Relaxed point defects in InSe (P63/mmc)

Each is one defect in a periodic cell, named by the atoms that it adds and removes. Nearby atoms may have rearranged, and its site needn't be the most stable one. Unless it was free, the lattice is the bulk crystal's, which may come from another functional.

Na in place of one Se atom (In28NaSe27, charge -3), relaxed in r2SCAN+rVV10:
56
Lattice="-8.0333 6.9571 0 -10.0416 -3.4785 0 -2.0083 3.4785 16.9305" pbc="T T T"
Se -8.049 4.927 1.414
Se -8.003 -2.067 1.468
Se -10.04 1.517 1.544
Se -6.077 1.39 1.607
Se -2.053 1.437 1.566
Se -14.122 1.418 1.656
Se -12.082 4.905 1.682
In -9.991 -0.849 2.69
In -9.96 6.055 2.841
In -6.114 -0.912 2.923
In -4.075 2.55 2.875
In -16.198 2.614 2.879
In -12.062 2.554 2.89
In -8.021 2.701 2.921
In -10.039 -1.4 5.39
In -8.009 1.979 5.649
In -4.043 2.25 5.648
In -10.017 5.533 5.586
In -6.132 5.523 5.638
In -12.118 2.225 5.655
In -14.088 5.68 5.697
Se -10.17 0.923 6.849
Se -2.014 0.99 6.79
Se -16.156 4.5 6.885
Se -5.916 1.022 7.019
Se -14.075 1.069 6.971
Se -8.113 4.391 6.964
Se -12.066 4.527 6.953
Na -10.408 -1.169 8.776
Se -7.783 2.274 10.041
Se -3.712 2.205 10.128
Se -10.086 5.558 10.099
Se -11.815 1.991 10.151
Se -14.138 5.543 10.212
Se -5.981 5.88 10.169
In -9.608 0.793 11.325
In -5.796 0.985 11.251
In -7.955 4.561 11.312
In -3.97 4.551 11.335
In -16.682 4.925 11.326
In -12.042 4.352 11.355
In -9.602 7.874 11.372
In -14.012 8.151 14.041
In -10.013 1.253 14.084
In -12.041 4.622 14.126
In -8.031 4.647 14.1
In -16.186 4.723 14.061
In -4.019 4.665 14.128
In -10.098 8.141 14.133
Se -14.083 5.812 15.312
Se -12.061 2.325 15.442
Se -7.944 2.336 15.4
Se -10.03 5.766 15.423
Se -18.132 5.882 15.44
Se -6.034 5.864 15.354
Se -12.102 9.317 15.448

Na in place of one Se atom (In28NaSe27, charge -1), relaxed in r2SCAN+rVV10:
56
Lattice="-8.0333 6.9571 0 -10.0416 -3.4785 0 -2.0083 3.4785 16.9305" pbc="T T T"
Se -10.131 1.173 1.546
Se -8.094 -2.345 1.556
Se -2.109 1.135 1.555
Se -14.116 1.154 1.575
Se -6.082 1.168 1.561
Se -12.097 4.598 1.562
Se -8.106 4.64 1.569
In -10.121 -1.169 2.747
In -6.072 -1.173 2.774
In -16.127 2.299 2.829
In -8.105 2.312 2.795
In -4.078 2.319 2.841
In -10.111 5.783 2.845
In -12.115 2.304 2.862
In -10.14 -1.202 5.513
In -14.078 5.753 5.545
In -8.091 2.32 5.569
In -4.02 2.328 5.629
In -6.09 5.7 5.619
In -10.107 5.756 5.636
In -12.163 2.315 5.652
Se -10.095 1.109 6.835
Se -6.078 1.123 6.823
Se -16.144 4.621 6.793
Se -2.044 1.133 6.902
Se -12.132 4.626 6.931
Se -8.104 4.596 6.918
Se -14.134 1.133 6.962
Na -8.079 -0.084 8.694
Se -10.101 5.636 10.048
Se -3.816 2.294 10.114
Se -11.849 2.047 10.167
Se -7.828 2.369 10.153
Se -6.002 5.964 10.172
Se -14.146 5.623 10.359
In -9.641 8.032 11.238
In -7.994 4.722 11.349
In -9.7 0.85 11.402
In -5.809 1.095 11.376
In -11.976 4.394 11.374
In -4.005 4.625 11.361
In -16.776 4.978 11.364
In -12.07 4.586 14.149
In -8.092 4.644 14.141
In -16.259 4.694 14.09
In -14.056 8.131 14.149
In -10.17 8.146 14.07
In -10.092 1.201 14.169
In -4.077 4.63 14.165
Se -14.124 5.764 15.327
Se -8.02 2.334 15.439
Se -10.092 5.78 15.431
Se -6.083 5.844 15.391
Se -12.133 2.313 15.489
Se -18.207 5.832 15.492
Se -12.134 9.306 15.51

Na in place of one Se atom (In28NaSe27, charge +1), relaxed in r2SCAN+rVV10:
56
Lattice="-8.0333 6.9571 0 -10.0416 -3.4785 0 -2.0083 3.4785 16.9305" pbc="T T T"
Se -2.105 1.104 1.546
Se -10.125 1.154 1.537
Se -12.092 4.609 1.547
Se -8.094 -2.355 1.569
Se -14.114 1.129 1.577
Se -6.093 1.148 1.555
Se -8.121 4.623 1.566
In -10.13 -1.184 2.746
In -6.068 -1.183 2.784
In -16.134 2.277 2.82
In -12.111 2.304 2.83
In -8.108 2.297 2.796
In -4.076 2.287 2.829
In -10.111 5.768 2.862
In -10.152 -1.211 5.507
In -12.169 2.333 5.619
In -8.099 2.315 5.567
In -4.02 2.315 5.617
In -6.103 5.676 5.603
In -14.076 5.756 5.555
In -10.104 5.756 5.652
Se -10.12 1.109 6.816
Se -6.082 1.13 6.831
Se -16.15 4.599 6.774
Se -14.128 1.131 6.93
Se -2.048 1.135 6.912
Se -12.132 4.62 6.937
Se -8.106 4.581 6.929
Na -8.13 -0.112 8.55
Se -11.938 2.199 10.098
Se -3.937 2.381 10.118
Se -10.013 5.898 10.091
Se -6.109 5.935 10.111
Se -8.099 2.223 10.22
Se -14.151 5.694 10.278
In -14.097 1.262 11.333
In -9.778 8.311 11.329
In -10.068 0.806 11.446
In -5.935 1.156 11.389
In -11.935 4.553 11.352
In -8.065 4.662 11.365
In -16.409 4.775 11.47
In -12.028 4.598 14.13
In -8.036 4.602 14.145
In -4.031 4.666 14.116
In -10.059 1.077 14.234
In -14.031 8.111 14.154
In -9.981 8.142 14.157
In -16.143 4.632 14.251
Se -12.061 2.307 15.427
Se -8.027 2.287 15.406
Se -14.038 5.769 15.371
Se -10.034 5.794 15.38
Se -6.038 5.757 15.432
Se -12.019 9.295 15.376
Se -18.094 5.773 15.587

Na in place of one Se atom (In28NaSe27, charge +3), relaxed in r2SCAN+rVV10:
56
Lattice="-8.0333 6.9571 0 -10.0416 -3.4785 0 -2.0083 3.4785 16.9305" pbc="T T T"
Se -8.092 -2.361 1.531
Se -14.124 1.139 1.533
Se -2.096 1.113 1.523
Se -10.119 1.15 1.528
Se -6.096 1.156 1.528
Se -12.094 4.618 1.527
Se -8.112 4.632 1.526
In -10.119 -1.188 2.732
In -6.074 -1.178 2.756
In -16.135 2.28 2.798
In -12.115 2.306 2.794
In -8.103 2.313 2.77
In -4.077 2.295 2.788
In -10.102 5.773 2.829
In -10.15 -1.221 5.489
In -8.107 2.326 5.537
In -14.083 5.752 5.523
In -12.183 2.337 5.577
In -4.013 2.315 5.573
In -6.103 5.678 5.581
In -10.108 5.763 5.618
Se -10.136 1.115 6.777
Se -6.084 1.135 6.791
Se -16.149 4.596 6.764
Se -14.126 1.123 6.9
Se -2.053 1.135 6.887
Se -12.133 4.618 6.898
Se -8.111 4.591 6.906
Na -8.143 -0.063 8.413
Se -12.013 2.233 10.018
Se -4.09 2.302 10.034
Se -10.03 5.83 9.995
Se -6.01 5.848 10.023
Se -8.091 2.3 10.151
Se -14.098 5.764 10.171
In -11.986 4.576 11.307
In -4.015 4.602 11.335
In -8.014 4.745 11.349
In -6.07 1.167 11.451
In -10.407 7.944 11.491
In -10.104 1.562 11.657
In -15.715 4.344 11.686
In -12.033 4.615 14.133
In -8.012 4.629 14.144
In -4.012 4.616 14.138
In -14.048 8.109 14.224
In -10.039 8.094 14.278
In -10.048 1.163 14.426
In -16.023 4.59 14.457
Se -10.022 5.744 15.411
Se -12.035 9.285 15.444
Se -12.116 2.344 15.465
Se -7.988 2.351 15.474
Se -6.009 5.688 15.486
Se -18.084 5.759 15.509
Se -13.964 5.803 15.479

Na in place of one Se atom (In28NaSe27, atomic moments summing to 0.6 μB), relaxed in r2SCAN+rVV10:
56
Lattice="-8.0333 6.9571 0 -10.0416 -3.4785 0 -2.0083 3.4785 16.9305" pbc="T T T"
Se -10.124 1.161 1.543
Se -8.091 -2.351 1.56
Se -14.111 1.143 1.575
Se -2.1 1.12 1.553
Se -6.084 1.156 1.557
Se -12.09 4.604 1.554
Se -8.109 4.631 1.568
In -10.119 -1.177 2.752
In -6.068 -1.18 2.778
In -16.126 2.288 2.825
In -12.109 2.303 2.846
In -8.102 2.304 2.797
In -4.074 2.303 2.832
In -10.106 5.774 2.855
In -10.136 -1.204 5.519
In -12.152 2.326 5.641
In -8.085 2.32 5.573
In -4.009 2.321 5.623
In -6.088 5.692 5.616
In -14.068 5.755 5.552
In -10.096 5.761 5.649
Se -10.097 1.112 6.834
Se -6.069 1.129 6.827
Se -16.138 4.615 6.792
Se -14.121 1.133 6.945
Se -2.038 1.137 6.915
Se -12.122 4.625 6.936
Se -8.096 4.592 6.928
Na -8.076 -0.092 8.63
Se -11.876 2.094 10.143
Se -3.875 2.338 10.135
Se -10.064 5.735 10.074
Se -7.93 2.308 10.185
Se -6.061 5.975 10.156
Se -14.136 5.649 10.325
In -9.715 8.135 11.288
In -9.832 0.814 11.411
In -5.859 1.116 11.389
In -14.071 1.211 11.353
In -11.953 4.448 11.37
In -8.019 4.69 11.362
In -16.606 4.92 11.404
In -12.054 4.585 14.144
In -8.063 4.616 14.146
In -4.055 4.648 14.145
In -10.063 8.13 14.13
In -10.071 1.114 14.194
In -16.194 4.652 14.156
In -14.046 8.108 14.156
Se -12.084 2.296 15.45
Se -8.028 2.299 15.418
Se -14.082 5.755 15.356
Se -10.064 5.776 15.41
Se -6.063 5.796 15.415
Se -12.071 9.292 15.434
Se -18.142 5.789 15.543

Na in place of one Se atom (In28NaSe27, charge +2, atomic moments summing to 0.5 μB), relaxed in r2SCAN+rVV10:
56
Lattice="-8.0333 6.9571 0 -10.0416 -3.4785 0 -2.0083 3.4785 16.9305" pbc="T T T"
Se -10.125 1.146 1.518
Se -6.091 1.144 1.536
Se -2.102 1.105 1.527
Se -12.091 4.604 1.534
Se -8.093 -2.366 1.551
Se -14.123 1.135 1.57
Se -8.113 4.626 1.556
In -10.125 -1.189 2.73
In -6.069 -1.189 2.766
In -16.137 2.279 2.827
In -12.107 2.299 2.817
In -8.106 2.293 2.774
In -4.075 2.286 2.807
In -10.109 5.769 2.846
In -10.14 -1.218 5.493
In -8.096 2.313 5.546
In -14.071 5.747 5.537
In -12.163 2.33 5.608
In -4.003 2.316 5.595
In -6.099 5.679 5.609
In -10.1 5.757 5.641
Se -10.115 1.103 6.795
Se -6.069 1.132 6.795
Se -16.144 4.605 6.771
Se -14.12 1.125 6.916
Se -2.038 1.136 6.896
Se -12.126 4.617 6.921
Se -8.107 4.573 6.916
Na -8.084 -0.067 8.501
Se -11.933 2.157 10.136
Se -4.008 2.376 10.081
Se -10.037 5.863 10.069
Se -6.108 5.96 10.131
Se -8.101 2.24 10.231
Se -14.128 5.704 10.267
In -14.113 1.242 11.335
In -11.949 4.527 11.348
In -5.967 1.156 11.402
In -8.064 4.68 11.368
In -10.069 8.163 11.418
In -10.028 0.835 11.484
In -16.309 4.775 11.516
In -12.032 4.606 14.13
In -8.036 4.611 14.149
In -4.037 4.651 14.12
In -14.035 8.11 14.168
In -10.047 1.102 14.295
In -16.107 4.626 14.323
In -10.009 8.129 14.262
Se -12.073 2.311 15.421
Se -8.013 2.304 15.426
Se -6.034 5.747 15.446
Se -14.018 5.778 15.405
Se -10.037 5.77 15.408
Se -12.039 9.302 15.413
Se -18.09 5.774 15.581
